Relaxed point defects in Co2Te3O8 (C2/c)

Each is one defect in a periodic cell, named by the atoms that it adds and removes. Nearby atoms may have rearranged, and its site needn't be the most stable one. Unless it was free, the lattice is the bulk crystal's, which may come from another functional.

One interstitial O atom (Co16O65Te24, net moment 0.2 μB), relaxed in PBEsol with the lattice free:
105
Lattice="-0.0901 -10.2115 -0.0343 1.7571 -0.0225 -11.2085 14.1553 -15.2326 -11.2478" pbc="T T T"
O 14.549 -20.015 -20.873
O 14.622 -14.957 -20.851
O 12.826 -18.437 -19.058
O 12.936 -13.341 -19.039
Co 11.894 -16.765 -18.533
Co 11.986 -11.666 -18.492
O 13.815 -21.025 -18.339
O 13.861 -15.953 -18.33
Te 13.396 -19.332 -17.429
Te 13.475 -14.236 -17.413
O 11.696 -20.299 -17.194
O 11.771 -15.197 -17.181
O 11.973 -17.788 -16.52
O 12.062 -12.699 -16.501
Te 10.336 -13.632 -16.261
Te 10.242 -18.691 -16.244
O 9.897 -16.993 -15.359
O 9.944 -11.903 -15.393
O 13.623 -20.55 -15.313
O 7.547 -13.112 -15.252
Co 11.777 -21.274 -15.218
Co 11.829 -16.175 -15.185
O 13.711 -15.508 -15.25
O 7.543 -8.036 -15.23
O 10.794 -19.615 -14.637
O 10.918 -14.49 -14.623
Te 14.547 -19.405 -14.08
Te 8.124 -16.804 -14.066
Te 8.284 -11.759 -14.091
O 12.046 -22.163 -13.478
O 11.998 -17.057 -13.445
O 5.802 -9.692 -13.426
O 5.72 -4.48 -13.408
Co 10.986 -18.686 -12.916
Co 11.12 -13.583 -12.883
Co 4.779 -6.164 -12.886
O 12.924 -19.549 -12.78
O 9.164 -17.847 -12.817
O 9.437 -12.592 -12.807
Co 4.815 -11.35 -12.832
O 6.648 -7.052 -12.789
O 13.006 -14.499 -12.717
O 6.824 -12.225 -12.746
O 8.162 -15.034 -12.468
Te 6.645 -14.048 -11.913
Te 12.567 -21.257 -11.846
Te 12.578 -16.213 -11.804
Te 6.336 -8.751 -11.82
O 10.858 -20.289 -11.594
O 4.617 -7.799 -11.615
O 10.914 -15.19 -11.548
O 4.568 -12.785 -11.469
O 11.129 -17.696 -10.938
O 11.222 -12.567 -10.896
O 4.935 -10.203 -10.889
O 4.917 -5.252 -10.936
Te 9.417 -16.696 -10.71
Te 9.504 -11.592 -10.684
Te 3.216 -9.247 -10.655
Te 3.392 -4.044 -10.688
O 9.047 -18.464 -9.794
O 9.129 -13.319 -9.78
O 2.846 -10.966 -9.732
O 6.582 -7.442 -9.688
O 2.865 -5.798 -9.696
Co 10.948 -19.3 -9.594
Co 11.014 -14.196 -9.586
Co 4.791 -11.814 -9.61
Co 4.751 -6.694 -9.557
O 6.7 -12.213 -9.542
O 10.041 -15.845 -9.046
O 10.091 -10.749 -9.017
O 3.784 -8.358 -9.031
O 3.952 -3.278 -8.999
Te 7.515 -13.547 -8.49
Te 7.575 -8.523 -8.453
Te 1.303 -5.989 -8.441
Te 1.317 -0.932 -8.383
O 4.865 -10.934 -7.832
O 4.979 -5.827 -7.806
O 8.248 -17.44 -7.296
Co 3.958 -9.251 -7.288
Co 4.044 -4.162 -7.262
O 8.397 -12.427 -7.196
O 2.1 -9.954 -7.197
O 2.171 -4.823 -7.176
O 5.903 -13.501 -7.127
O 5.918 -8.424 -7.127
Te 5.482 -11.803 -6.225
Te 5.546 -6.737 -6.187
O 3.819 -7.664 -5.958
O 3.794 -12.782 -5.946
O 4.053 -10.272 -5.292
O 4.109 -5.171 -5.269
Te 2.389 -6.115 -5.067
Te 2.36 -11.241 -5.034
O 1.969 -9.534 -4.125
O 1.995 -4.409 -4.147
Co 3.891 -13.804 -3.969
Co 3.932 -8.685 -3.952
O 2.948 -12.127 -3.423
O 2.917 -7.027 -3.439
Te 0.366 -9.313 -2.815
O 1.218 -10.52 -1.595
O 1.175 -5.441 -1.646
